Relaxed structures: Cu(001) on Sn-ended Zr2SnC(0001) (211 MAX structure)

The metal film is strained to fit the substrate, and the learned potential PET-MAD placed it. DFT then relaxed the substrate's upper half and the film's two nearest planes, with the rest of the film rigid.

The substrate's slab alone (20 C, 20 Sn and 40 Zr atoms), relaxed in r2SCAN+rVV10:
80
Lattice="5.0483 -2.9146 0 8.4138 14.5731 0 0 0 30.8618" pbc="T T F"
Zr 1.681 -0.967 5.5
Zr 5.047 -0.967 5.5
Zr 3.364 1.947 5.5
Zr 6.729 1.947 5.5
Zr 5.047 4.862 5.5
Zr 8.412 4.862 5.5
Zr 6.729 7.777 5.5
Zr 10.095 7.777 5.5
Zr 8.412 10.691 5.5
Zr 11.778 10.691 5.5
C 5.047 -2.91 6.723
C 3.364 0.004 6.723
C 6.73 0.004 6.723
C 5.047 2.919 6.723
C 8.412 2.919 6.723
C 6.729 5.834 6.723
C 10.095 5.834 6.723
C 8.412 8.748 6.723
C 11.778 8.748 6.723
C 10.095 11.663 6.723
Zr 3.364 -1.939 7.977
Zr 1.681 0.976 7.977
Zr 5.047 0.976 7.977
Zr 3.364 3.89 7.977
Zr 6.73 3.89 7.977
Zr 5.047 6.805 7.977
Zr 8.412 6.805 7.977
Zr 6.73 9.72 7.977
Zr 10.095 9.72 7.977
Zr 8.412 12.634 7.977
Sn 1.683 -0.972 10.399
Sn 5.048 -0.972 10.399
Sn 3.366 1.943 10.399
Sn 6.731 1.943 10.399
Sn 5.048 4.858 10.399
Sn 8.414 4.858 10.399
Sn 6.731 7.772 10.399
Sn 10.097 7.772 10.399
Sn 8.414 10.687 10.399
Sn 11.779 10.687 10.399
Zr 3.365 -1.943 12.805
Zr 1.683 0.971 12.805
Zr 5.048 0.972 12.805
Zr 3.365 3.886 12.805
Zr 6.731 3.886 12.805
Zr 5.048 6.801 12.805
Zr 8.414 6.801 12.805
Zr 6.731 9.715 12.805
Zr 10.097 9.715 12.805
Zr 8.414 12.63 12.805
C 0 0 14.052
C 3.365 0 14.052
C 1.683 2.914 14.052
C 5.048 2.914 14.052
C 3.365 5.829 14.052
C 6.731 5.829 14.052
C 5.048 8.744 14.052
C 8.414 8.744 14.052
C 6.731 11.658 14.052
C 10.097 11.658 14.052
Zr 1.683 -0.971 15.295
Zr 5.048 -0.971 15.295
Zr 3.366 1.944 15.295
Zr 6.731 1.944 15.295
Zr 5.048 4.858 15.295
Zr 8.414 4.858 15.295
Zr 6.731 7.773 15.295
Zr 10.097 7.773 15.295
Zr 8.414 10.687 15.295
Zr 11.78 10.687 15.295
Sn 3.365 -1.944 17.868
Sn 1.683 0.97 17.868
Sn 5.048 0.97 17.868
Sn 3.365 3.885 17.868
Sn 6.731 3.885 17.868
Sn 5.048 6.799 17.868
Sn 8.414 6.799 17.868
Sn 6.731 9.714 17.868
Sn 10.096 9.714 17.868
Sn 8.414 12.629 17.868

The strained film alone (60 Cu atoms), relaxed in r2SCAN+rVV10:
60
Lattice="5.0483 -2.9146 0 8.4138 14.5731 0 0 0 30.8618" pbc="T T F"
Cu 3.814 -0.733 20.265
Cu 1.234 -0.538 20.265
Cu 6.507 1.599 20.265
Cu 3.926 1.793 20.265
Cu 1.346 1.988 20.265
Cu 6.619 4.125 20.265
Cu 4.039 4.319 20.265
Cu 9.311 6.457 20.265
Cu 6.731 6.651 20.265
Cu 4.151 6.845 20.265
Cu 9.424 8.983 20.265
Cu 6.843 9.177 20.265
Cu 12.116 11.314 20.265
Cu 9.536 11.509 20.265
Cu 6.955 11.703 20.265
Cu 5.048 -2.093 21.96
Cu 5.16 0.433 21.96
Cu 2.58 0.627 21.96
Cu 7.853 2.765 21.96
Cu 5.273 2.959 21.96
Cu 2.693 3.153 21.96
Cu 7.965 5.291 21.96
Cu 5.385 5.485 21.96
Cu 10.658 7.622 21.96
Cu 8.077 7.817 21.96
Cu 5.497 8.011 21.96
Cu 10.77 10.148 21.96
Cu 8.19 10.343 21.96
Cu 10.882 12.674 21.96
Cu 8.302 12.869 21.96
Cu 3.815 -0.733 23.714
Cu 1.235 -0.538 23.714
Cu 6.508 1.599 23.714
Cu 3.927 1.793 23.714
Cu 1.347 1.988 23.714
Cu 6.62 4.125 23.714
Cu 4.04 4.319 23.714
Cu 9.312 6.457 23.714
Cu 6.732 6.651 23.714
Cu 4.152 6.845 23.714
Cu 9.424 8.983 23.714
Cu 6.844 9.177 23.714
Cu 12.117 11.315 23.714
Cu 9.537 11.509 23.714
Cu 6.956 11.703 23.714
Cu 5.049 -2.093 25.494
Cu 5.161 0.433 25.494
Cu 2.581 0.628 25.494
Cu 7.854 2.765 25.494
Cu 5.274 2.959 25.494
Cu 2.693 3.154 25.494
Cu 7.966 5.291 25.494
Cu 5.386 5.485 25.494
Cu 10.659 7.623 25.494
Cu 8.078 7.817 25.494
Cu 5.498 8.011 25.494
Cu 10.771 10.149 25.494
Cu 8.19 10.343 25.494
Cu 10.883 12.675 25.494
Cu 8.303 12.869 25.494
